Relaxed structures: Fm-3m BaF2(110) on Pnma LaYO3(100)

2 cells of BaF2(110) on 1 of LaYO3(100), with [001] along [001]; the film is strained by −2.5% and −4.7% in the plane and +3.5% along its normal. The learned potential PET-MAD placed the film on the substrate, for up to three pairs of terminations. DFT then relaxed up to 6 Å on each side of the interface, with the rest of the substrate held and the rest of the film rigid, and the same atoms of each slab alone.

The interface (18 Ba, 36 F, 12 La, 36 O and 12 Y atoms), relaxed in r2SCAN+rVV10:
114
Lattice="5.8676 0 0 0 8.4871 0 0 0 51.2" pbc="T T F"
O 5.118 0.135 6.895
O 5.119 4.106 6.897
O 2.282 2.12 7.363
La 5.817 6.365 7.546
Y 3.102 0.098 7.756
La 0.062 2.122 7.849
Y 3.101 4.144 7.758
O 3.574 6.364 7.967
O 1.266 4.877 8.919
O 1.265 7.856 8.916
O 4.008 0.545 9.629
O 4.009 3.692 9.628
O 0.772 2.121 10.307
La 2.799 6.365 10.392
Y 0.029 0.01 10.711
Y 0.031 4.232 10.711
O 5.147 6.366 11.011
La 3.021 2.121 11.071
O 1.808 4.83 11.915
O 1.808 7.901 11.915
O 4.741 0.587 12.596
O 4.741 3.657 12.596
O 2.17 2.122 13.41
La 0.093 6.365 13.472
Y 2.934 0 13.774
Y 2.934 4.244 13.774
La 5.774 2.122 14.076
O 3.697 6.365 14.138
O 1.126 4.83 14.952
O 1.126 7.901 14.952
O 4.06 0.587 15.633
O 4.06 3.657 15.633
O 0.764 2.122 16.447
La 2.841 6.365 16.509
Y 0 0 16.811
Y 0 4.244 16.811
La 3.027 2.122 17.113
O 5.104 6.365 17.175
O 1.808 4.83 17.989
O 1.808 7.901 17.989
O 4.741 0.587 18.67
O 4.741 3.657 18.67
O 2.196 2.12 19.538
La 0.093 6.363 19.557
Y 2.94 0.005 19.837
Y 2.939 4.236 19.838
La 5.757 2.123 20.2
O 3.684 6.364 20.198
O 1.121 4.823 21.039
O 1.128 7.895 21.045
O 4.155 0.603 21.665
O 4.155 3.634 21.662
O 0.742 2.12 22.541
La 2.865 6.367 22.514
La 2.995 2.12 23.036
Y 0.057 4.297 22.954
Y 0.058 8.43 22.955
O 5.063 6.363 23.236
O 2.073 4.513 23.837
O 2.077 8.22 23.838
F 4.724 0.757 24.722
F 4.712 3.474 24.711
Ba 2.848 4.384 26.14
Ba 2.845 8.358 26.144
F 1.843 2.128 26.509
F 1.338 6.369 26.545
Ba 0.109 2.126 28.449
F 4.442 4.269 28.421
F 4.441 8.47 28.424
F 1.556 0.006 28.639
F 1.557 4.246 28.637
Ba 0.097 6.369 28.693
F 4.567 2.126 30.748
Ba 3.038 0.03 30.787
F 1.497 2.126 30.767
Ba 3.037 4.221 30.786
F 1.541 6.369 30.84
F 4.504 6.369 30.859
F 1.616 0.004 33.06
F 4.469 0.003 33.059
Ba 0.109 2.125 33.06
F 1.616 4.248 33.06
F 4.469 4.246 33.059
Ba 0.109 6.369 33.06
Ba 3.043 0.004 35.311
F 1.535 2.125 35.311
F 4.55 2.126 35.312
Ba 3.043 4.247 35.311
F 1.535 6.368 35.311
F 4.55 6.37 35.312
F 1.616 0.004 37.563
F 4.469 0.003 37.563
Ba 0.109 2.125 37.563
F 1.616 4.248 37.563
F 4.469 4.246 37.563
Ba 0.109 6.369 37.563
Ba 3.043 0.001 39.809
F 1.529 2.123 39.833
F 4.559 2.123 39.833
Ba 3.043 4.245 39.809
F 1.529 6.366 39.833
F 4.559 6.367 39.833
F 1.633 -0.001 42.077
F 4.456 -0.001 42.076
Ba 0.11 2.121 42.131
F 1.633 4.243 42.077
F 4.456 4.243 42.076
Ba 0.11 6.364 42.131
Ba 3.044 4.239 44.227
Ba 3.044 8.483 44.227
F 1.613 2.116 44.297
F 4.477 2.117 44.298
F 1.613 6.36 44.297
F 4.477 6.361 44.298

The strained slab of Fm-3m BaF2(110) alone (18 Ba and 36 F atoms), relaxed in r2SCAN+rVV10:
54
Lattice="5.8676 0 0 0 8.4871 0 0 0 32" pbc="T T F"
F 1.603 2.115 7.015
F 4.467 2.115 7.013
F 1.603 6.358 7.015
F 4.467 6.359 7.013
Ba 3.034 4.237 7.085
Ba 3.034 8.481 7.085
Ba 0.1 2.119 9.181
F 1.623 4.241 9.234
F 4.446 4.241 9.235
Ba 0.1 6.362 9.181
F 1.623 8.484 9.234
F 4.446 8.484 9.235
F 1.519 2.121 11.479
F 4.549 2.121 11.479
Ba 3.033 4.243 11.501
F 1.519 6.364 11.479
F 4.549 6.364 11.479
Ba 3.033 8.486 11.501
F 1.606 0.002 13.749
F 4.459 0.001 13.748
Ba 0.099 2.123 13.748
F 1.606 4.246 13.749
F 4.459 4.244 13.748
Ba 0.099 6.367 13.748
Ba 3.033 0.001 16
F 1.526 2.122 16
F 4.54 2.124 16
Ba 3.033 4.245 16
F 1.526 6.366 16
F 4.54 6.368 16
F 1.606 0.002 18.252
F 4.459 0.001 18.252
Ba 0.099 2.123 18.252
F 1.606 4.246 18.252
F 4.459 4.244 18.252
Ba 0.099 6.367 18.252
Ba 3.033 -0.001 20.498
F 1.52 2.121 20.522
F 4.55 2.121 20.522
Ba 3.033 4.243 20.498
F 1.52 6.364 20.522
F 4.55 6.365 20.522
Ba 0.1 2.119 22.82
F 1.623 4.241 22.766
F 4.446 4.241 22.765
Ba 0.1 6.362 22.82
F 1.623 8.484 22.766
F 4.446 8.484 22.765
Ba 3.034 4.237 24.916
Ba 3.034 8.48 24.916
F 1.603 2.114 24.986
F 4.467 2.115 24.987
F 1.603 6.358 24.986
F 4.467 6.359 24.987
